Relaxed structures: amorphous Ni40W30B20P10

A learned potential made each cell by melting and quenching, and DFT then relaxed it at 0 K.

A cell of the glass, with its volume free (20 B, 40 Ni, 10 P and 30 W atoms), relaxed in r2SCAN:
100
Lattice="10.4282 0 0 0 10.4282 0 0 0 10.4282" pbc="T T T"
P 3.608 9.899 0.04
Ni 9.813 5.129 0.149
B 5.496 3.999 0.45
Ni 3.384 4.806 0.5
W 1.659 0.896 0.72
Ni 5.526 6.003 0.751
Ni 4.209 2.429 0.913
B 9.797 0.73 1.169
B 0.202 9.51 1.21
Ni 6.079 0.802 1.285
W 7.546 4.633 1.29
P 8.988 6.887 1.291
W 8.173 9.499 1.329
Ni 1.313 3.612 1.461
W 1.324 6.272 1.463
B 6.173 2.848 1.75
B 9.617 3.734 1.759
Ni 6.141 7.905 2.045
B 10.417 2.14 2.101
W 8.142 1.837 2.203
Ni 1.88 8.829 2.207
W 4.313 9.633 2.341
Ni 4.954 4.348 2.387
B 2.889 4.789 2.403
P 2.996 1.594 2.501
W 3.713 6.855 2.576
Ni 10.085 8.068 2.732
Ni 9.488 5.494 2.877
Ni 0.21 0.22 2.985
B 5.924 6.1 3.106
B 3.095 3.396 3.442
B 1.502 7.301 3.492
W 6.641 10.046 3.54
W 5.067 1.943 3.623
Ni 1.333 2.275 3.694
Ni 9.66 3.296 3.709
P 8.979 9.597 3.784
W 7.184 4.225 3.912
W 7.79 7.163 3.894
Ni 2.565 0.112 3.952
W 1.381 4.935 4.021
B 3.028 8.579 3.967
B 10.416 6.75 4.349
W 4.288 5.057 4.606
W 5.274 7.984 4.669
Ni 7.315 1.823 5.033
W 0.807 8.897 5.06
Ni 2.699 6.995 5.153
W 9.723 1.089 5.292
B 3.688 1.021 5.401
Ni 3.125 2.939 5.385
B 8.791 3.148 5.412
W 9.162 5.275 5.581
P 5.593 3.109 5.723
Ni 8.13 9.309 5.678
Ni 0.463 3.345 5.816
W 5.592 0.039 5.998
Ni 1.665 1.007 6.035
B 0.805 6.412 5.981
W 3.17 9.386 6.151
W 6.26 5.46 6.302
P 7.748 7.343 6.296
Ni 2.175 4.993 6.407
P 4.007 6.435 6.845
Ni 9.89 7.441 6.991
B 2.054 3.019 7.127
Ni 7.863 0.692 7.167
Ni 5.756 7.944 7.237
Ni 4.292 4.037 7.325
W 10.236 9.908 7.327
Ni 3.683 1.517 7.361
W 8.482 3.197 7.58
Ni 6.091 2.311 7.678
W 1.926 7.682 7.725
Ni 0.392 2.072 7.826
W 0.222 4.898 8.107
W 8.239 6.035 8.31
Ni 8.045 8.773 8.274
P 6.258 10.101 8.297
Ni 4.188 9.28 8.439
B 9.174 1.21 8.541
W 1.975 0.15 8.56
Ni 2.931 5.499 8.678
Ni 6.238 4.66 8.99
P 5.689 6.879 9.189
W 2.28 2.87 9.342
P 4.655 3.11 9.255
Ni 4.92 0.959 9.475
B 8.342 4.174 9.526
B 1.539 6.575 9.649
W 9.97 7.601 9.566
Ni 7.702 0.505 9.706
Ni 9.974 10.202 9.825
B 1.428 4.756 10.127
W 9.814 2.559 10.215
Ni 7.002 2.668 10.199
Ni 1.506 8.783 10.247
Ni 7.41 7.38 10.381
W 3.584 7.46 10.39
Ni 5.863 9.199 10.364

A cell of the glass, with its volume free (20 B, 40 Ni, 10 P and 30 W atoms), relaxed in r2SCAN:
100
Lattice="10.4776 0 0 0 10.4776 0 0 0 10.4776" pbc="T T T"
W 9.494 9.285 0.142
W 0.918 1.375 0.164
P 2.407 7.267 0.179
Ni 6.819 9.106 0.183
P 6.204 6.495 0.268
W 8.23 1.102 0.377
B 5.918 2.257 0.583
Ni 7.991 5.31 0.608
W 1.875 3.786 0.843
W 5.024 0.155 0.921
Ni 2.602 9.385 0.897
Ni 10.421 5.516 1.279
Ni 7.477 3.248 1.541
W 4.817 4.189 1.464
Ni 2.938 1.412 1.633
Ni 0.78 7.797 1.559
Ni 9.957 2.97 1.68
W 4.849 7.78 1.809
Ni 2.603 5.963 1.889
W 7.921 7.509 1.922
Ni 10.042 0.238 2.231
B 6.597 9.387 2.265
B 9.589 8.742 2.364
Ni 5.018 2.048 2.499
Ni 7.049 0.944 2.555
P 1.652 10.127 2.604
Ni 6.379 5.463 2.775
B 9.913 7.034 2.888
Ni 2.601 8.118 3.14
Ni 1.201 1.732 3.188
W 2.942 3.616 3.161
W 8.776 5.008 3.181
P 0.479 3.814 3.441
Ni 5.054 10.07 3.442
Ni 6.864 3.183 3.77
W 9.155 2.186 3.888
B 5.049 3.898 3.874
W 4.013 5.947 3.992
W 1.061 6.027 4.017
W 6.363 7.667 4.027
Ni 0.375 8.748 3.958
W 8.257 9.852 3.968
B 4.202 8.348 4.181
B 10.374 0.248 4.424
B 7.236 1.421 4.642
Ni 8.938 7.408 4.662
B 2.698 2.068 4.81
W 2.712 10.292 4.763
W 4.937 1.718 4.898
Ni 6.185 4.851 5.315
Ni 0.867 1.619 5.508
Ni 3.708 3.782 5.546
P 8.337 5.462 5.504
B 4.784 7.289 5.571
B 7.198 8.915 5.632
W 10.185 4.042 5.794
W 2.47 7.694 5.758
Ni 5.03 9.263 5.789
Ni 9.117 0.935 6.014
Ni 7.592 2.873 6.145
Ni 6.886 0.329 6.244
P 1.826 5.261 6.283
Ni 0.319 9.503 6.255
Ni 4.414 5.699 6.694
W 6.914 6.989 6.655
Ni 3.036 1.737 6.789
W 10.032 6.901 6.948
P 4.934 0.684 7.1
Ni 8.426 9.142 7.139
B 4.53 7.692 7.323
P 1.282 0.589 7.378
B 9.136 2.726 7.431
Ni 5.232 2.939 7.365
B 6.159 4.808 7.477
W 3.173 9.565 7.585
Ni 0.65 2.57 7.73
Ni 8.268 4.755 7.712
B 1.184 8.234 7.712
Ni 2.834 3.986 7.852
Ni 6.079 9.015 8.061
Ni 0.62 4.92 8.265
W 2.636 6.658 8.27
B 9.977 8.725 8.329
W 9.428 0.698 8.491
B 4.603 4.576 8.533
B 7.892 2.398 8.642
Ni 5.563 6.449 8.686
W 6.243 0.977 9.132
W 8.143 7.389 9.092
B 7.785 9.73 9.057
Ni 1.083 9.728 9.169
B 1.568 3.25 9.28
Ni 0.449 7.291 9.519
W 6.516 3.833 9.554
P 9.571 5.623 9.632
P 3.139 0.271 9.743
W 4.336 8.457 9.68
W 9.631 3.278 9.766
W 3.857 2.694 9.864
Ni 3.968 5.642 10.259

A cell of the glass, with its volume free (20 B, 40 Ni, 10 P and 30 W atoms), relaxed in r2SCAN:
100
Lattice="10.4996 0 0 0 10.4996 0 0 0 10.4996" pbc="T T T"
W 4.508 7.769 0.074
W 3.054 1.916 0.172
Ni 5.061 10.223 0.329
Ni 2.687 9.624 0.526
P 2.196 7.176 0.604
W 8.26 5.829 0.663
B 9.428 1.386 1.015
Ni 0.405 8.455 0.987
Ni 0.635 0.31 1.083
P 2.846 4.221 1.081
B 10.129 4.915 1.302
W 0.756 2.919 1.357
B 6.421 6.913 1.438
P 6.434 3.005 1.521
W 7.353 0.379 1.551
W 8.681 8.091 2.029
B 9.466 10.181 1.994
W 8.644 3.403 2.089
Ni 5.992 8.706 2.144
Ni 4.549 6.58 2.23
B 2.856 2.654 2.34
Ni 6.422 5.04 2.327
W 4.708 1.564 2.436
P 4.078 9.779 2.383
W 1.487 5.54 2.545
Ni 2.069 0.878 2.733
W 2.426 8.077 2.78
Ni 3.708 4.354 3.02
Ni 9.391 5.777 3.168
B 0.254 7.403 3.201
W 9.902 1.391 3.358
Ni 0.296 9.451 3.477
P 0.2 3.787 3.71
W 7.033 1.912 3.806
B 3.363 6.216 3.862
Ni 7.143 7.289 3.858
Ni 5.665 10.139 4.025
W 8.163 9.909 4.129
P 7.242 4.797 4.285
Ni 5.204 3.457 4.499
Ni 5.231 5.802 4.47
Ni 4.343 8.011 4.451
Ni 3.221 10.228 4.506
B 1.219 0.514 4.645
W 2.916 2.273 4.653
B 5.041 1.469 4.755
Ni 8.837 3.475 4.824
W 1.727 7.034 5.137
W 9.536 7.713 5.067
B 8.533 1.486 5.364
Ni 3.13 4.765 5.436
Ni 0.35 2.376 5.472
P 6.257 8.515 5.608
W 10.492 5.231 5.741
Ni 1.455 9.269 5.926
B 4.211 0.922 6.124
B 5.135 4.703 6.146
Ni 6.866 3.456 6.162
W 9.838 10.385 6.164
W 6.597 0.599 6.328
W 7.113 6.258 6.288
B 1.945 3.426 6.436
Ni 4.399 9.355 6.558
W 4.22 6.717 6.743
W 2.076 1.02 6.765
Ni 4.34 2.969 6.785
B 9.168 6.627 6.955
B 2.309 7.728 7.165
Ni 8.642 4.475 7.429
W 8.084 8.85 7.435
Ni 1.723 5.317 7.497
Ni 0.257 3.342 7.611
W 8.735 1.665 7.703
W 0.217 7.954 7.973
Ni 5.539 4.751 8.089
Ni 6.469 2.556 8.308
Ni 2.51 2.89 8.345
W 4.433 0.931 8.385
Ni 6.14 7.181 8.448
Ni 2.863 9.255 8.449
P 5.308 9.192 8.65
Ni 8.492 6.58 8.774
B 4.493 6.203 8.944
Ni 2.651 6.921 8.949
Ni 6.892 0.232 8.98
B 2.334 0.726 8.959
B 4.492 3.089 8.951
B 1.178 4.048 9.252
P 7.493 4.367 9.326
W 0.425 1.704 9.471
P 1.045 9.786 9.52
Ni 3.422 4.652 9.595
Ni 9.667 3.906 9.867
W 9.203 10.06 9.906
W 0.432 6.061 10.025
Ni 8.031 2.133 10.245
B 9.356 7.683 10.24
W 7.135 8.48 10.33
Ni 5.545 2.013 10.437
Ni 5.779 5.577 10.45

A cell of the glass, with its volume free (20 B, 40 Ni, 10 P and 30 W atoms), relaxed in r2SCAN:
100
Lattice="10.5123 0 0 0 10.5123 0 0 0 10.5123" pbc="T T T"
W 3.556 4.481 0.086
P 10.466 9.239 0.125
B 7.021 6.936 0.267
P 7.98 0.449 0.388
Ni 7.559 2.657 0.378
P 3.558 8.468 0.5
W 5.975 4.974 0.888
W 1.836 10.197 1.122
Ni 1.517 5.23 1.155
Ni 8.393 5.498 1.223
Ni 4.493 10.331 1.19
Ni 1.878 2.702 1.348
W 4.507 2.472 1.401
W 9.876 3.391 1.456
Ni 7.987 7.933 1.816
W 5.395 7.737 1.891
Ni 0.015 8.17 2.053
B 0.585 1.267 2.167
B 4.263 5.774 2.154
Ni 6.805 10.022 2.294
W 2.537 7.428 2.422
W 8.834 1.198 2.491
Ni 7.663 3.648 2.608
B 0.966 4.045 2.671
Ni 6.297 1.75 2.94
Ni 2.591 1.301 3.136
Ni 6.985 6.066 3.068
Ni 0.453 5.881 3.165
B 2.848 9.758 3.24
Ni 5.458 4.254 3.357
W 2.864 4.579 3.441
P 9.075 6.927 3.39
Ni 4.693 0.118 3.605
B 4.195 8.703 3.606
Ni 0.456 2.522 3.825
B 5.95 8.986 3.839
W 0.598 10.189 3.801
P 4.251 2.522 3.942
W 8.626 9.252 3.916
B 9.061 2.982 4.014
W 4.631 6.588 4.319
Ni 8.771 4.959 4.366
B 2.002 6.479 4.47
Ni 0.306 7.781 4.62
Ni 2.657 8.37 4.842
Ni 6.754 0.158 4.94
Ni 9.099 1.137 4.883
B 6.477 5.394 4.884
Ni 6.955 7.564 5.004
W 7.104 2.817 5.074
Ni 2.892 0.203 5.316
Ni 0.724 5.341 5.561
W 2.348 3.053 5.665
Ni 4.938 8.944 5.706
Ni 5.079 4.208 5.849
Ni 4.594 1.747 5.88
B 1.345 9.494 5.923
Ni 3.04 5.505 5.957
B 7.796 9.202 6.045
W 0.665 1.099 6.125
B 9.351 5.558 6.147
W 9.815 3.373 6.35
Ni 9.846 9.318 6.311
B 3.74 7.395 6.406
Ni 7.517 4.836 6.466
Ni 8.246 0.576 6.908
P 6.242 1.152 6.97
W 1.48 7.596 6.969
W 5.675 6.472 7.102
W 8.453 7.332 7.147
B 1.661 4.57 7.229
P 2.817 1.423 7.391
Ni 6.496 9.072 7.645
B 5.95 4.106 7.666
B 4.508 8.36 7.721
Ni 7.509 2.817 7.834
Ni 4.492 0.075 7.883
Ni 3.652 3.674 7.881
P 9.808 1.581 8.137
W 10.337 5.68 8.087
W 1.057 10.049 8.248
B 10.333 8.046 8.29
W 3.039 6.115 8.404
W 8.907 9.724 8.835
B 5.087 4.992 8.95
B 7.153 7.612 8.907
Ni 3.086 8.855 8.943
Ni 6.842 0.739 9.006
W 7.422 5.258 9.095
Ni 9.365 3.494 9.227
W 1.385 3.776 9.399
Ni 5.604 3.112 9.518
W 5.084 7.136 9.662
W 2.805 1.469 9.805
P 5.096 0.997 10.068
W 9.112 7.361 10.075
W 1.404 7.335 10.183
Ni 6.914 9.043 10.443
W 10.388 1.259 10.487
P 10.214 5.302 10.497

A cell of the glass, with its volume free (20 B, 40 Ni, 10 P and 30 W atoms), relaxed in r2SCAN:
100
Lattice="10.4358 0 0 0 10.4358 0 0 0 10.4358" pbc="T T T"
P 6.237 6.655 0.01
P 1.585 0.273 0.365
Ni 1.064 7.772 0.372
B 3.016 4.681 0.535
W 7.374 8.663 0.482
B 5.595 10.122 0.539
W 6.777 1.87 0.694
W 9.874 1.434 0.826
W 1.848 2.776 0.84
W 9.594 4.093 0.79
Ni 4.448 3.229 0.931
B 10.214 6.271 0.922
Ni 3.224 6.602 1.023
W 3.369 9.294 0.98
Ni 7.836 6.11 1.379
Ni 9.444 7.943 1.627
P 7.21 4.046 1.668
Ni 1.329 5.316 1.692
Ni 0.635 9.662 2.022
W 4.668 0.936 2.248
Ni 8.25 10.386 2.193
W 5.41 6.033 2.362
Ni 5.704 9.005 2.419
B 3.953 7.778 2.473
B 3.246 2.581 2.566
Ni 3.284 4.503 2.649
Ni 8.489 2.558 2.71
Ni 9.749 5.709 2.827
Ni 1.805 7.612 2.817
Ni 2.057 0.948 2.869
W 0.723 3.243 3.087
B 6.925 1.208 3.159
W 5.597 3.252 3.304
B 3.324 6.365 3.374
Ni 3.452 9.434 3.453
P 9.621 9.059 3.565
Ni 10.12 0.911 3.7
B 1.172 5.532 3.744
W 7.645 7.688 3.684
W 7.553 5.065 3.885
Ni 3.453 2.413 4.486
W 4.908 7.659 4.526
Ni 10.386 7.024 4.65
W 5.43 0.319 4.671
B 2.925 0.538 4.684
W 1.299 9.388 4.748
Ni 8.062 0.196 4.777
Ni 7.467 2.633 4.878
W 9.767 4.207 4.985
W 4.359 5.058 5.035
Ni 2.259 6.736 5.038
Ni 1.275 1.76 5.308
Ni 1.759 4.354 5.396
B 8.662 6.246 5.54
B 3.599 9.567 5.459
B 6.283 4.103 5.563
P 6.949 8.963 5.605
B 10.214 0.296 5.715
Ni 6.651 6.247 5.898
Ni 9.065 8.432 5.989
Ni 9.445 2.091 6.129
Ni 5.289 2.34 6.069
B 0.982 7.744 6.36
P 3.24 3.271 6.544
P 7.458 1.499 6.677
Ni 2.849 8.367 6.85
Ni 5.165 9.066 6.77
W 3.004 0.748 6.993
P 4.728 6.885 6.978
W 8.038 4.271 7.059
W 10.333 5.865 7.056
B 0.466 1.255 7.156
Ni 0.719 9.702 7.225
B 8.266 6.803 7.257
Ni 8.924 0.065 7.435
W 2.644 5.701 7.416
Ni 0.586 3.384 7.547
W 5.223 4.468 7.563
P 5.208 0.374 7.949
B 9.546 8.346 7.915
Ni 7.526 8.6 8.005
Ni 6.514 6.456 8.32
Ni 6.35 2.169 8.373
Ni 0.956 7.667 8.432
W 8.905 2.137 8.95
W 3 3.372 8.928
B 9.574 4.383 8.878
Ni 1.174 1.392 8.961
Ni 2.402 9.642 9.005
W 4.992 8.7 9.323
Ni 7.196 0.143 9.399
B 5.157 3.272 9.511
W 9.01 6.669 9.458
P 2.901 7.493 9.471
B 0.4 3.161 9.57
W 1.185 5.339 9.601
W 7.23 4.309 9.671
W 4.136 1.115 9.86
Ni 4.604 5.347 9.908
W 9.636 9.525 9.865

A cell of the glass, with its volume free (20 B, 40 Ni, 10 P and 30 W atoms), relaxed in r2SCAN:
100
Lattice="10.4705 0 0 0 10.4705 0 0 0 10.4705" pbc="T T T"
W 8.754 4.362 0.09
W 9.922 8.63 0.115
Ni 7.715 1.901 0.436
W 3.993 3.151 0.744
W 3.468 0.25 0.906
P 1.71 9.014 0.87
Ni 0.493 0.359 1.094
B 5.039 7.331 1.091
W 7.374 8.163 1.059
P 8.637 0.03 1.233
B 6.448 3.189 1.265
Ni 10.007 2.591 1.419
W 1.23 4.638 1.439
W 6.565 5.525 1.435
W 5.92 0.896 1.918
Ni 9.31 6.286 1.883
B 5.193 9.093 1.95
Ni 3.948 5.584 1.955
Ni 3.369 8.06 2.02
Ni 1.865 2.083 2.146
Ni 0.968 7.383 2.115
B 9.669 4.398 2.397
Ni 7.916 3.418 2.722
Ni 9.578 9.087 2.694
B 2.379 6.157 2.879
B 0.407 1.021 3.001
P 3.861 1.74 2.975
W 5.24 3.731 3.044
Ni 8.71 1.106 3.118
P 7.576 6.918 3.141
Ni 1.674 9.876 3.093
Ni 5.348 7.425 3.267
W 7.082 9.538 3.408
Ni 2.606 3.948 3.492
W 0.065 3.025 3.974
W 4.267 9.864 3.966
W 0.58 5.539 4.076
Ni 2.446 7.772 4.246
P 0.416 8.42 4.362
Ni 6.212 1.482 4.457
Ni 3.839 5.691 4.471
Ni 9.227 7.098 4.559
W 2.219 1.562 4.74
P 6.813 3.855 4.733
B 7.924 0.492 4.933
W 10.22 0.2 4.997
Ni 6.969 7.478 5.17
B 5.916 9.157 5.237
P 5.732 5.747 5.478
W 8.496 2.502 5.551
W 4.328 3.138 5.615
B 7.739 9.398 5.637
P 2.299 6.39 5.934
P 4.316 0.741 6.005
B 10.141 4.122 6
W 4.305 7.943 6.002
W 2.068 9.819 6.142
W 1.919 4.022 6.208
Ni 8.417 5.073 6.174
Ni 9.635 8.63 6.412
Ni 0.153 6.138 6.511
B 8.653 6.965 6.707
W 0.313 2.078 6.952
Ni 6.317 4.057 6.969
Ni 4.22 5.437 6.978
W 8.319 0.42 7.204
Ni 6.46 8.999 7.185
Ni 6.764 6.497 7.298
B 0.062 10.306 7.299
Ni 2.742 1.627 7.434
Ni 5.799 1.796 7.412
P 2.668 8.277 7.946
Ni 8.469 3.086 8.021
B 7.688 4.906 8.245
W 4.267 10.095 8.248
Ni 0.511 7.951 8.297
B 6.394 0.139 8.393
W 2.184 6.004 8.394
Ni 4.851 7.527 8.42
W 3.885 3.509 8.515
Ni 9.318 5.921 8.461
Ni 8.385 8.077 8.482
B 9.713 9.595 8.64
Ni 0.51 4.089 8.728
B 7.328 1.611 8.91
W 1.555 10.29 9.022
B 6.558 8.287 9.15
B 3.413 1.349 9.42
W 9.759 1.323 9.375
W 6.319 3.72 9.53
Ni 6.975 6.313 9.576
Ni 7.732 10.072 9.753
Ni 5.457 1.3 9.866
B 2.367 4.466 9.991
W 4.385 5.689 9.974
W 1.56 2.348 10.141
Ni 3.293 8.264 10.062
Ni 0.426 6.213 10.248
B 8.823 6.64 10.377
Ni 5.442 9.291 10.445
